Relaxed structures: amorphous Si45Ba29Al17B9 oxide

A learned potential made each cell by melting and quenching, and DFT then relaxed it at 0 K.

A cell of the glass, with its volume free (Al7B3Ba11O60Si17), relaxed in r2SCAN+rVV10:
98
Lattice="11.4835 0 0 0 11.4835 0 0 0 11.4835" pbc="T T T"
Ba 3.966 8.816 0.053
Si 9.361 2.961 0.154
O 10.866 3.452 0.202
Si 11.117 8.203 0.396
O 0.487 0.4 0.576
O 5.567 6.399 0.61
Si 1.743 6.084 0.666
B 2.426 3.4 0.785
O 3.83 3.861 0.975
O 0.368 6.877 1.06
O 1.547 4.565 1.172
Ba 8.961 11.285 1.213
Al 4.44 0.214 1.271
Si 5.237 3.103 1.283
O 2.949 6.68 1.557
O 10.309 8.906 1.577
O 2.013 2.309 1.709
O 8.834 2.732 1.667
O 5.537 10.405 1.729
Si 1.541 0.738 1.767
O 2.811 11.237 1.789
O 4.937 1.704 2.002
O 6.299 4.018 2.06
Al 4.639 6.316 2.091
Al 7.89 3.869 2.699
O 4.797 7.964 2.726
O 7.796 9.199 2.661
Ba 11.343 3.362 2.914
O 8.973 5.249 2.877
Si 6.627 10.291 2.963
O 0.577 0.695 3.129
Al 9.454 8.907 3.101
O 7.246 0.253 3.191
O 4.781 5.496 3.656
O 10.125 10.4 3.718
Ba 1.433 7.098 3.989
O 9.877 7.563 4.092
Si 9.654 5.96 4.186
Si 4.904 8.458 4.231
Si 0.013 11.059 4.238
O 5.836 9.779 4.343
O 1.188 9.867 4.268
O 7.741 3.365 4.372
O 11.1 5.309 4.457
Ba 5.454 1.389 4.752
B 5.387 5.873 4.799
O 3.462 8.858 4.882
O 3.147 0.101 5.161
O 5.429 7.225 5.206
Si 2.484 10.153 5.305
O 8.625 5.701 5.467
Si 7.613 4.406 5.6
O 6.069 4.981 5.642
O 11.363 0.193 5.695
O 2.592 5.973 5.89
O 6.799 0.978 6.754
O 2.68 3.663 6.759
B 2.557 4.999 6.804
O 1.981 9.767 6.786
O 8.091 3.711 6.974
Ba 1.711 1.293 7.113
Ba 10.985 9.493 7.463
Al 7.779 2.079 7.589
Ba 3.675 7.916 7.581
O 9.14 1.106 8.196
O 2.531 5.518 8.223
Ba 9.412 5.821 8.433
O 0.458 7.203 8.378
O 3.914 1.085 8.506
O 8.739 8.41 8.537
Ba 6.8 10.613 8.491
O 6.925 2.578 9.043
Ba 4.053 3.468 9.096
Si 1.252 6.035 9.112
O 4.371 9.979 9.065
O 11.398 2.103 9.245
Si 10.155 1.085 9.428
O 0.24 4.798 9.409
Si 3.673 11.368 9.536
O 5.12 7.357 9.684
O 2.061 11.122 9.687
O 10.751 11.075 9.683
O 6.233 4.979 9.886
Si 8.589 8.375 10.164
Al 0.507 3.333 10.343
Si 6.926 3.559 10.28
O 7.661 7.034 10.498
O 2.012 6.372 10.562
Si 6.115 6.498 10.573
O 10.058 7.797 10.709
Al 0.716 10.814 10.7
O 9.299 1.555 10.787
O 8.409 3.995 10.813
O 8.057 9.754 10.756
O 2.146 3.09 10.873
O 4.319 0.171 11.023
O 5.976 2.789 11.332
O 0.791 9.157 11.265

A cell of the glass, with its volume free (Al6B4Ba11O60Si17), relaxed in r2SCAN+rVV10:
98
Lattice="11.4783 0 0 0 11.4783 0 0 0 11.4783" pbc="T T T"
O 7.371 3.753 0.044
O 10.164 4.736 0.423
O 3.367 6.536 0.403
Si 6.735 5.12 0.474
O 7.92 6.323 0.467
Al 0.513 10.511 0.452
O 10.512 11.442 0.802
O 7.02 9.371 1.505
O 3.089 3.454 1.555
Ba 3.587 0.834 1.665
O 1.048 9.662 1.902
B 9.856 0.021 2.003
O 6.207 5.129 2.048
O 8.904 0.991 2.179
O 6.187 0.354 2.358
Ba 3.104 7.818 2.549
O 4.558 9.84 2.489
Ba 8.964 8.213 2.65
Si 6.122 10.184 2.563
Ba 10.185 3.345 2.698
O 7.513 2.98 3.044
Si 2.686 3.863 3.018
O 10.189 10.665 3.042
Al 7.445 1.258 3.147
O 1.189 4.522 3.085
Si 7.012 4.47 3.274
Al 0.426 10.374 3.393
O 1.471 0.283 3.603
O 8.334 5.38 3.576
O 3.621 5.057 3.736
O 2.702 2.518 3.96
O 6.885 9.901 4.076
O 1.025 6.907 4.24
Si 1.462 1.591 4.576
O 0.039 2.312 4.588
O 6.055 4.429 4.576
Al 0.72 5.232 4.652
O 10.506 4.95 4.838
O 7.314 0.887 4.863
O 0.272 9.408 4.851
Si 4.65 5.075 4.99
O 9.259 7.347 5.031
Si 9.1 5.751 5.058
Si 1.095 8.1 5.311
O 2.683 8.544 5.335
Si 7.058 10.859 5.412
O 4.851 6.55 5.624
O 1.827 1.279 6.115
O 1.538 4.672 6.114
O 4.128 4.089 6.174
O 8.267 5.226 6.303
O 8.33 10.471 6.413
O 5.776 10.624 6.394
B 3.126 9.164 6.513
O 0.689 7.62 6.796
O 2.526 10.286 6.956
Si 2.841 4.594 7.059
Ba 6.791 3.232 7.188
Si 4.561 6.986 7.231
O 4.056 8.523 7.249
Ba 11.256 2.678 7.298
Ba 8.09 7.708 7.348
Al 2.737 0.501 7.363
O 4.37 0.986 7.527
O 3.248 6.061 7.627
Ba 11.403 10.238 7.688
Si 5.489 11.356 7.892
O 10.762 5.221 8.034
Si 8.311 11.121 8.003
O 6.986 0.642 8.078
O 9.624 0.558 8.191
Al 0.099 6.748 8.162
O 5.83 6.874 8.158
O 2.636 3.569 8.291
O 9.138 3.57 8.607
O 1.594 0.688 8.707
B 9.618 4.808 8.728
O 10.429 8.027 8.755
O 8.166 9.863 8.975
O 5.276 3.162 9.09
O 5.165 10.456 9.142
Si 3.799 3.356 9.523
O 9.06 5.744 9.629
O 0.796 6.857 9.812
Si 1.587 1.385 10.192
Si 11.142 7.978 10.243
O 0.333 2.383 10.319
O 3.032 2.183 10.4
O 3.579 4.748 10.364
Ba 6.212 8.677 10.461
O 0.199 9.436 10.595
Ba 9.031 1.995 10.662
O 5.541 5.865 11.138
B 4.148 5.734 11.162
Si 9.337 5.919 11.232
O 1.652 0.244 11.37
O 10.177 7.365 11.422
Ba 1.27 4.702 11.462

A cell of the glass, with its volume free (Al7B3Ba11O62Si18), relaxed in r2SCAN+rVV10:
101
Lattice="11.4429 0 0 0 11.4429 0 0 0 11.4429" pbc="T T T"
Al 6.139 7.045 0.034
O 2.711 9.794 0.128
O 5.998 2.12 0.174
O 9.218 2.594 0.193
Si 1.507 8.634 0.277
O 6.682 8.684 0.311
Ba 2.682 2.81 0.378
O 11.217 0.849 0.525
O 7.125 5.701 0.596
Si 3.086 6.113 0.734
O 4.616 6.679 0.752
Si 8.731 5.763 0.931
O 2.175 7.428 1.173
O 0.424 9.352 1.263
O 8.935 7.299 1.491
Si 6.924 9.565 1.614
O 6.347 11.062 1.633
Al 6.374 1.373 1.69
Al 9.082 2.916 1.901
O 2.968 5.01 1.91
O 8.526 9.575 2.013
Si 0.055 0.877 2.127
O 8.992 4.646 2.073
B 9.232 8.39 2.218
O 1.623 1.082 2.475
O 7.781 1.957 2.493
O 5.033 2.056 2.606
O 10.627 2.214 2.672
Ba 5.521 4.838 2.659
O 6.164 8.785 2.828
Si 0.084 9.428 2.874
Ba 3.673 9.942 2.923
O 10.962 11.001 2.934
O 10.283 8.388 3.07
O 1.302 8.967 3.778
O 6.85 6.485 4.045
Si 4.78 2.017 4.21
Ba 1.813 5.96 4.17
Al 1.945 1.234 4.269
Si 6.471 7.997 4.254
Si 10.856 2.807 4.405
O 11.383 4.294 4.392
Ba 8.458 0.228 4.47
O 3.229 2.376 4.45
O 5.184 0.537 4.751
O 2.649 11.208 4.847
O 0.421 1.664 4.925
O 9.365 2.549 4.894
O 4.119 5.31 4.863
O 5.02 8.378 4.923
O 7.726 8.827 4.917
O 5.606 3.209 5.001
O 10.12 9.788 5.467
Ba 8.204 4.705 5.554
Si 9.075 8.66 5.853
Si 4.803 4.378 5.969
O 9.555 7.099 5.98
Al 3.965 0.16 6.076
Si 4.392 8.498 6.45
Ba 1.09 9.443 6.46
O 3.037 7.625 6.583
O 4.075 10.039 6.761
O 3.644 3.787 7.012
O 5.901 5.028 6.958
O 2.663 0.98 7.117
O 7.391 11.415 7.09
O 5.038 1.296 7.257
B 10.025 6.663 7.287
O 7.479 2.643 7.386
O 8.546 8.986 7.375
O 5.559 8.041 7.464
Si 6.637 1.352 7.68
O 9.47 5.531 7.806
O 10.965 7.409 7.914
Al 3.676 2.367 8.013
O 0.229 0.287 8.088
Si 8.106 10.36 8.105
Si 1.766 0.744 8.455
Ba 3.993 6.065 8.508
O 9.498 11.002 8.701
B 10.491 0.504 8.773
O 2.132 2.146 9.148
Al 5.943 8.594 9.072
O 2.312 10.856 9.228
O 6.613 1.025 9.304
Ba 7.568 4.427 9.263
O 7.231 9.762 9.299
O 4.627 2.722 9.515
O 10.38 1.597 9.554
Ba 0.28 5.382 9.631
O 4.423 9.209 9.689
O 6.229 6.978 9.75
Ba 9.694 8.353 10.128
Si 3.504 10.374 10.244
Si 5.409 1.506 10.267
O 0.803 8.109 10.406
O 4.33 0.3 10.655
O 2.687 5.46 10.757
O 9.535 5.764 10.977
Si 10.653 2.149 11.069
O 0.302 3.298 11.128

A cell of the glass, with its volume free (Al6B4Ba11O60Si17), relaxed in r2SCAN+rVV10:
98
Lattice="11.3937 0 0 0 11.3937 0 0 0 11.3937" pbc="T T T"
O 5.429 6.055 0.107
O 9.741 6.721 0.185
O 4.348 1.665 0.406
Ba 2.862 7.671 0.474
O 10.839 0.027 0.836
Al 0.918 10.507 0.823
O 9.431 1.9 1.033
Ba 1.266 3.611 1.115
O 7.438 7.614 1.072
O 2.309 0.057 1.279
B 10.484 1.145 1.514
Si 8.863 6.918 1.514
O 0.746 9.034 1.735
Si 4.626 2.152 1.979
O 5.876 3.157 1.975
O 8.396 10.647 2.237
O 9.692 8.073 2.294
Ba 5.934 9.946 2.325
O 2.05 5.978 2.357
O 3.259 2.874 2.486
O 8.535 5.687 2.496
O 11.204 1.616 2.591
Ba 4.88 5.287 2.823
O 4.971 0.851 2.899
Si 11.089 8.655 2.896
O 11.056 5.135 2.985
Si 0.935 6.05 3.497
O 9.193 3.407 3.627
Si 9.517 4.983 3.631
O 5.553 7.735 3.721
O 3.564 9.473 3.732
O 10.631 9.974 3.712
Si 9.023 10.556 3.717
O 0.375 7.55 3.858
Al 10.254 2.069 4.015
Ba 2.629 0.451 4.121
Ba 6.942 2.119 4.137
O 9.228 0.685 4.319
Si 4.283 8.309 4.543
O 3.336 6.999 4.845
O 8.239 9.612 4.751
O 1.365 5.396 4.948
O 6.241 4.541 4.986
O 9.415 5.723 5.035
O 11.062 2.66 5.443
O 3.726 4.467 5.592
Si 2.785 5.749 5.695
Ba 7.261 7.152 5.693
O 0.775 0.303 5.902
O 4.844 8.763 6.031
O 5.221 2.384 6.152
Si 5.253 4.051 6.181
Ba 10.372 9.578 6.514
Si 0.096 1.564 6.575
O 4.069 11.164 6.822
Ba 10.921 5.058 7.023
O 2.475 6.149 7.226
O 10.054 1.021 7.283
O 0.348 7.653 7.347
Si 4.19 9.607 7.284
Al 4.662 1.322 7.445
O 5.533 4.698 7.605
O 2.768 8.827 7.617
O 0.784 2.415 7.786
Si 1.83 7.531 7.89
O 8.432 8.08 7.877
O 3.482 2.176 8.358
O 5.938 1.217 8.645
O 5.161 9.461 8.551
O 1.481 11.294 8.703
Si 9.834 0.654 8.823
Al 1.952 1.592 8.826
B 8.264 7.184 8.841
O 9.015 6.012 8.915
O 8.325 0.117 9.019
O 10.661 10.687 9.233
O 1.853 7.084 9.486
B 0.683 10.606 9.505
Si 7.002 0.791 9.719
O 0.204 5.334 9.823
O 10.078 1.858 9.87
Ba 4.901 3.936 9.906
O 7.31 7.408 9.897
B 1.494 5.793 9.996
Al 5.179 10.001 10.17
Al 9.922 5.539 10.322
O 7.538 2.111 10.542
O 2.023 1.654 10.617
O 0.989 9.853 10.598
O 3.727 10.816 10.602
O 6.545 10.988 10.715
O 2.419 5.185 10.751
Si 9.056 2.531 10.983
O 9.308 4.084 11.008
Si 6.358 7.306 11.209
Ba 9.001 9.713 11.226
O 5.38 8.636 11.284
Si 3.11 0.687 11.378

A cell of the glass, with its volume free (Al7B3Ba12O63Si18), relaxed in r2SCAN+rVV10:
103
Lattice="11.4488 0 0 0 11.4488 0 0 0 11.4488" pbc="T T T"
O 5.758 1.009 0.089
Al 5.675 9.059 0.053
O 7.067 10.152 0.192
Si 7.22 0.315 0.256
O 6.575 3.488 0.424
Ba 9.988 8.842 0.432
O 3.97 2.815 0.488
Ba 4.327 5.457 0.758
O 1.316 8.868 0.757
B 1.878 10.112 0.957
Si 0.463 6.145 1.437
O 2.067 6.486 1.358
O 4.704 8.704 1.438
O 0.246 4.501 1.501
O 8.728 6.813 1.531
O 7.98 0.853 1.58
O 6.747 5.565 1.942
Si 6.899 3.934 1.962
B 7.495 6.739 1.983
O 8.511 3.652 2.106
O 1.869 10.753 2.157
O 11.276 7.027 2.596
Ba 4.28 1.172 2.729
O 1.838 2.55 2.695
O 6.885 7.799 2.692
Si 0.663 3.605 2.832
Si 5.251 8.029 2.82
B 7.809 0.793 2.935
O 5.869 3.329 2.987
O 10.767 2.722 3.188
O 4.417 6.717 3.171
Ba 2.062 8.154 3.389
Si 9.199 3.093 3.48
O 6.967 11.381 3.53
O 8.56 1.612 3.76
O 4.911 9.229 3.896
O 0.843 4.728 3.975
Ba 0.719 0.688 4.427
Ba 9.564 6.72 4.386
O 8.982 4.133 4.648
O 4.882 1.733 5.132
Ba 4.546 4.593 5.092
O 9.219 10.757 5.233
Al 7.54 11.235 5.201
Si 1.261 5.074 5.525
O 2.162 6.399 5.453
O 10.994 8.781 5.509
Si 5.137 9.268 5.503
O 5.4 7.705 5.937
O 6.49 10.019 5.924
O 3.773 9.91 6.114
O 1.991 3.78 6.156
O 11.233 5.359 6.247
Si 10.135 9.912 6.264
O 7.241 1.07 6.363
O 2.359 1.069 6.465
Si 5.684 1.658 6.506
O 11.258 2.105 6.68
O 8.083 7.214 6.688
O 6.215 5.446 6.936
Si 6.477 7.006 6.948
O 11.287 10.925 6.901
Ba 8.737 3.301 7.029
O 5.919 3.111 7.155
Al 3.439 11.366 7.162
Ba 1.709 8.328 7.269
Al 1.62 2.453 7.368
O 4.983 0.617 7.573
O 9.222 9.494 7.565
Si 11.144 0.875 7.761
Si 11.214 5.696 7.878
O 10.75 7.245 8.02
Al 9.124 7.814 8.002
O 1.368 5.825 8.188
O 4.013 5.168 8.331
Al 5.598 4.366 8.417
O 6.195 7.727 8.412
Ba 6.912 10.65 8.549
O 9.715 0.922 8.562
O 10.26 4.694 8.635
O 2.835 10.51 8.567
O 0.939 1.188 8.698
O 2.091 3.418 8.859
Si 2.555 4.97 8.977
O 6.789 5.341 9.508
O 5.371 3.052 9.648
O 8.455 7.486 9.611
Si 6.901 6.939 9.695
O 2.477 8.351 9.918
Si 3.145 9.845 9.994
O 4.755 9.765 10.207
Si 9.749 0.948 10.263
O 8.077 0.827 10.429
O 2.475 5.689 10.434
O 10.284 2.349 10.801
O 10.44 11.097 10.861
Ba 9.328 4.692 11.034
Ba 1.487 1.927 11.091
Al 1.749 7.282 11.125
O 6.218 7.451 11.056
Si 5.354 2.592 11.157
O 2.524 10.711 11.27
O 0.021 6.639 11.366

A cell of the glass, with its volume free (Al6B4Ba11O60Si17), relaxed in r2SCAN+rVV10:
98
Lattice="11.414 0 0 0 11.414 0 0 0 11.414" pbc="T T T"
Si 8.188 11.26 0.009
O 1.603 5.692 0.636
O 7.554 1.173 0.752
Si 6.254 2.126 0.786
O 5.378 6.237 1.105
O 8.283 10.149 1.232
Ba 0.258 3.541 1.306
O 10.87 9.319 1.303
O 2.925 2.791 1.495
O 6.757 3.511 1.497
O 3.204 0.083 1.888
O 5.27 1.53 1.921
O 3.415 9.175 1.864
Si 9.656 9.938 2.141
Si 3.641 1.622 2.284
B 3.854 10.332 2.373
O 8.988 4.139 2.677
Si 5.493 6.342 2.683
Ba 1.424 7.588 2.699
O 9.952 11.392 2.777
Si 7.373 4.072 2.921
O 10.811 5.657 3.113
O 0.713 1.978 3.196
O 6.831 5.541 3.233
O 5.673 7.828 3.236
O 9.117 8.898 3.252
O 4.918 10.505 3.274
O 4.211 5.562 3.401
B 9.853 4.877 3.544
Ba 7.339 0.509 3.57
Al 10.963 0.906 3.867
O 3.46 1.85 3.893
O 6.977 3.142 4.234
Al 1.905 2.559 4.326
Al 5.505 9.165 4.285
O 9.763 1.87 4.732
O 0.388 8.674 4.837
Si 8.672 8.923 4.824
O 1.164 4.108 4.859
O 9.608 4.586 4.915
O 7.141 9.579 4.911
O 0.499 11.305 4.884
Si 3.84 5.707 4.985
O 2.625 6.836 5.081
O 8.821 7.516 5.504
O 9.625 10.09 5.535
Si 11.304 9.995 5.562
Si 9.695 3.139 5.708
O 4.406 9.317 5.658
O 3.649 4.337 5.779
O 4.944 6.621 5.823
O 6.369 1.251 5.936
Si 6.793 2.798 5.905
Ba 11.354 6.488 5.916
O 1.829 2.102 6.103
Ba 3.759 0.439 6.197
Al 3.656 7.851 6.17
Si 1.146 3.548 6.416
O 8.3 3.069 6.543
O 10.916 3.335 6.778
O 5.926 3.841 6.755
Ba 7.342 6.085 6.879
O 0.361 10.034 7.148
Al 4.288 4.243 7.438
O 1.659 4.527 7.549
O 2.966 7.836 7.744
Ba 7.108 10.566 7.79
O 9.88 6.675 8.159
O 9.551 9.416 8.381
O 4.407 5.674 8.5
Si 10.929 10.29 8.498
O 4.152 2.914 8.568
O 4.944 0.354 8.729
O 10.586 0.466 8.69
O 7.56 7.842 8.836
Si 3.573 7.004 8.994
Si 9.171 7.882 8.953
Ba 11.301 4.734 9.304
Si 4.501 1.667 9.509
O 0.3 9.763 9.804
O 2.297 6.362 9.886
O 4.371 7.981 9.985
Si 10.665 1.181 10.19
O 3.112 1.272 10.323
O 10.209 2.685 10.329
O 7.262 10.661 10.305
O 1.681 3.214 10.403
B 1.865 1.912 10.473
O 9.679 7.882 10.524
O 0.821 0.992 10.721
O 5.534 2.251 10.744
Ba 2.85 10.052 10.811
O 9.738 0.171 11.095
B 1.703 6.652 11.122
Al 11.088 8.735 11.09
Ba 3.883 4.532 11.257
Ba 6.592 8.142 11.28
O 1.192 7.9 11.351
